Relaxed structures from a DFT study of rock-salt MgO with 1 Be for Mg in 16 formula units; (111) film at -1% biaxial strain

They can include metastable forms, forms that only their symmetry keeps from distorting, and reference structures, such as a clean host or a free molecule. Many lattices were held, and may come from another functional. Learned potentials proposed many of the starting structures, and made any amorphous part.

A crystal, started in the rock salt structure (BeMg15O16), relaxed in PBEsol while clamped as a (111) film:
{"group": "Cm", "cell": {"a": 8.374, "b": 11.731, "c": 7.226, "beta": 124.7}, "sites": [["Be", "2a", 0.4273, 0, 0.6791], ["Mg", "2a", 0.2434, 0.5, 0.2398], ["Mg", "2a", 0.2453, 0, 0.2423], ["Mg", "2a", 0.4988, 0.5, 0.7496], ["Mg", "4b", 0.0016, 0.2526, 0.7562], ["Mg", "4b", 0.118, 0.1272, 0.4966], ["Mg", "4b", 0.127, 0.3778, 0.5056], ["Mg", "4b", 0.2485, 0.2496, 0.2502], ["Mg", "4b", 0.3656, 0.3775, 0.9946], ["Mg", "4b", 0.3796, 0.1253, 0.0005], ["O", "2a", 0.2549, 0.5, 0.7493], ["O", "2a", 0.263, 0, 0.7436], ["O", "2a", 0.4984, 0.5, 0.2497], ["O", "2a", 0.4985, 0, 0.2498], ["O", "4b", 0.0007, 0.2508, 0.2544], ["O", "4b", 0.1261, 0.3719, 0.0057], ["O", "4b", 0.1274, 0.1242, 0.0014], ["O", "4b", 0.2484, 0.25, 0.7498], ["O", "4b", 0.3766, 0.3734, 0.5028], ["O", "4b", 0.3776, 0.1147, 0.5144]]}

A crystal, started in the rock salt structure (BeMg15O16), relaxed in r2SCAN+rVV10 while clamped as a (111) film:
{"group": "Cm", "cell": {"a": 8.331, "b": 11.668, "c": 7.189, "beta": 124.7}, "sites": [["Be", "2a", 0.4243, 0, 0.676], ["Mg", "2a", 0.2435, 0.5, 0.24], ["Mg", "2a", 0.2451, 0, 0.2417], ["Mg", "2a", 0.4991, 0.5, 0.7496], ["Mg", "4b", 0.0019, 0.2526, 0.7565], ["Mg", "4b", 0.1176, 0.1274, 0.4964], ["Mg", "4b", 0.1273, 0.3778, 0.5058], ["Mg", "4b", 0.2486, 0.2495, 0.2505], ["Mg", "4b", 0.3658, 0.3775, 0.9948], ["Mg", "4b", 0.3798, 0.1254, 0.0008], ["O", "2a", 0.2557, 0.5, 0.7495], ["O", "2a", 0.2623, 0, 0.7433], ["O", "2a", 0.4986, 0.5, 0.2499], ["O", "2a", 0.4986, 0, 0.25], ["O", "4b", 0.0008, 0.2508, 0.2546], ["O", "4b", 0.1266, 0.3716, 0.0065], ["O", "4b", 0.1275, 0.1242, 0.0014], ["O", "4b", 0.2485, 0.25, 0.75], ["O", "4b", 0.3767, 0.3733, 0.5029], ["O", "4b", 0.3771, 0.1149, 0.5137]]}

A crystal, started in the rock salt structure (BeMg15O16), relaxed in LDA while clamped as a (111) film:
{"group": "Cm", "cell": {"a": 8.271, "b": 11.592, "c": 7.138, "beta": 124.68}, "sites": [["Be", "2a", 0.4323, 0, 0.684], ["Mg", "2a", 0.2436, 0.5, 0.2404], ["Mg", "2a", 0.2457, 0, 0.2434], ["Mg", "2a", 0.4989, 0.5, 0.7495], ["Mg", "4b", 0.0013, 0.2525, 0.7555], ["Mg", "4b", 0.1187, 0.1269, 0.497], ["Mg", "4b", 0.1265, 0.3776, 0.5052], ["Mg", "4b", 0.2485, 0.2496, 0.2503], ["Mg", "4b", 0.366, 0.3774, 0.9949], ["Mg", "4b", 0.379, 0.1252, 0.0002], ["O", "2a", 0.2536, 0.5, 0.7492], ["O", "2a", 0.2628, 0, 0.7442], ["O", "2a", 0.4983, 0, 0.2498], ["O", "2a", 0.4986, 0.5, 0.2499], ["O", "4b", 0.0004, 0.2507, 0.2539], ["O", "4b", 0.1254, 0.3724, 0.0044], ["O", "4b", 0.1269, 0.1243, 0.0011], ["O", "4b", 0.2483, 0.25, 0.7496], ["O", "4b", 0.3762, 0.3735, 0.5024], ["O", "4b", 0.3778, 0.1151, 0.5143]]}
